Relaxed structures: P213 CoSi(100) on Fd-3m ZnGa2O4(100)

2 cells of CoSi(100) on 1 of ZnGa2O4(100), with [01-1] along [011]; the film is strained by −4.9% and −4.9% in the plane and +5.0% along its normal. The learned potential PET-MAD placed the film on the substrate, for up to three pairs of terminations. DFT then relaxed up to 6 Å on each side of the interface, with the rest of the substrate held and the rest of the film rigid, and the same atoms of each slab alone.

The strained slab of P213 CoSi(100) alone (24 Co and 24 Si atoms), relaxed in r2SCAN+rVV10:
48
Lattice="5.8848 0 0 0 5.8848 0 0 0 25.6" pbc="T T F"
Si 2.159 1.971 6.639
Si 5.102 4.913 6.639
Co 0.118 1.076 6.687
Co 3.06 4.018 6.687
Si 4.493 2.511 7.395
Si 1.55 5.453 7.395
Co 3.629 0.475 7.606
Co 0.687 3.418 7.607
Si 5.43 0.469 8.908
Co 1.584 1.314 8.897
Si 2.488 3.411 8.908
Co 4.527 4.257 8.897
Co 3.891 1.93 9.844
Si 0.111 2.823 9.784
Co 0.949 4.872 9.844
Si 3.053 5.765 9.784
Co 0.082 1.051 11.166
Si 2.124 1.897 11.224
Co 3.024 3.993 11.166
Si 5.066 4.839 11.224
Co 3.65 0.432 12.133
Si 4.487 2.481 12.075
Co 0.707 3.374 12.133
Si 1.545 5.423 12.075
Si 5.403 0.462 13.525
Co 1.567 1.298 13.46
Si 2.46 3.405 13.525
Co 4.509 4.24 13.46
Co 3.891 1.926 14.411
Si 0.104 2.827 14.361
Co 0.948 4.869 14.411
Si 3.047 5.769 14.361
Co 0.079 1.061 15.709
Co 3.022 4.003 15.709
Si 2.127 1.902 15.786
Si 5.069 4.844 15.786
Co 3.64 0.433 16.636
Co 0.698 3.376 16.636
Si 4.484 2.468 16.663
Si 1.542 5.41 16.663
Co 1.538 1.335 17.932
Co 4.481 4.278 17.932
Si 5.378 0.478 18.171
Si 2.435 3.42 18.171
Co 3.878 1.908 18.854
Si 0.041 2.806 18.933
Co 0.935 4.85 18.854
Si 2.983 5.749 18.933

The interface (24 Co, 18 Ga, 36 O, 24 Si and 9 Zn atoms), relaxed in r2SCAN+rVV10:
111
Lattice="5.8848 0 0 0 5.8848 0 0 0 46.08" pbc="T T F"
O 1.43 2.676 6.619
O 4.224 3.878 6.638
Ga 5.842 3.439 6.981
Zn 2.922 2.997 7.674
O 0.058 4.543 8.727
O 5.827 1.24 8.776
O 2.95 1.308 8.9
Ga 4.431 5.833 8.925
Ga 1.42 0.058 8.979
O 2.896 4.616 8.982
Zn 0.006 2.873 9.905
O 1.605 0.027 10.912
Ga 2.963 1.48 10.937
O 4.273 5.873 10.884
O 1.61 2.937 11.034
O 4.279 2.945 11.031
Ga 2.927 4.418 10.955
Zn 5.872 0.001 12.02
O 2.942 1.605 12.932
O 2.942 4.279 12.932
Ga 1.471 2.942 13.027
Ga 4.414 2.942 13.027
O 0 1.605 13.122
O 0 4.279 13.122
Zn 2.942 0 14.067
O 1.337 2.942 15.013
O 4.548 2.942 15.013
Ga 0 1.471 15.108
Ga 0 4.414 15.108
O 1.337 0 15.203
O 4.548 0 15.203
Zn 2.942 2.942 16.148
O 0 1.337 17.093
O 0 4.548 17.093
Ga 1.471 0 17.188
Ga 4.414 0 17.188
O 2.942 1.337 17.283
O 2.942 4.548 17.283
Zn 0 2.942 18.229
O 1.605 0 19.174
O 4.279 0 19.174
Ga 2.942 1.471 19.269
Ga 2.942 4.414 19.269
O 1.605 2.942 19.364
O 4.279 2.942 19.364
Zn 5.884 0.028 20.299
O 2.953 1.604 21.268
Ga 1.485 2.92 21.347
Ga 4.412 2.952 21.338
O 2.95 4.278 21.263
O 5.877 1.628 21.442
O 0.026 4.265 21.366
Zn 3.021 5.884 22.446
O 1.303 2.963 23.344
Ga 0.039 4.479 23.279
Ga 5.815 1.474 23.43
O 4.573 3.008 23.38
O 4.68 5.851 23.435
O 1.355 0.038 23.536
Zn 2.959 2.996 24.537
O 3.32 1.243 25.354
Ga 1.585 0.423 25.464
O 2.037 4.342 25.68
Si 4.156 0.804 26.799
Co 0.399 1.559 27.122
Si 1.219 3.629 27.083
Co 3.295 4.651 27.264
Si 4.697 3.011 27.781
Si 1.726 0.098 28.124
Co 5.581 5.087 28.097
Co 2.665 2.188 28.196
Si 5.549 1.006 29.409
Co 0.514 3.025 29.374
Si 2.65 3.961 29.449
Co 3.495 0.115 29.488
Si 2.039 1.581 30.335
Si 4.993 4.502 30.3
Co 4.095 2.401 30.403
Co 1.146 5.335 30.389
Co 0.273 1.542 31.699
Co 3.218 4.478 31.707
Si 4.062 0.635 31.772
Si 1.115 3.58 31.769
Si 1.703 0.061 32.621
Si 4.645 3.004 32.621
Co 2.596 2.166 32.679
Co 5.538 5.108 32.679
Co 3.462 0.083 34.006
Co 0.519 3.025 34.006
Si 5.569 0.977 34.071
Si 2.626 3.919 34.071
Si 2.048 1.563 34.907
Si 4.991 4.505 34.907
Co 4.09 2.407 34.957
Co 1.148 5.349 34.957
Si 4.066 0.643 36.332
Co 0.282 1.538 36.255
Si 1.123 3.586 36.332
Co 3.225 4.48 36.255
Si 1.689 0.058 37.209
Co 2.597 2.156 37.182
Si 4.632 3 37.209
Co 5.54 5.099 37.182
Co 3.5 0.055 38.478
Co 0.557 2.997 38.478
Si 5.584 0.952 38.716
Si 2.642 3.894 38.716
Co 4.072 2.394 39.4
Co 1.129 5.336 39.4
Si 2.028 1.5 39.479
Si 4.97 4.442 39.479
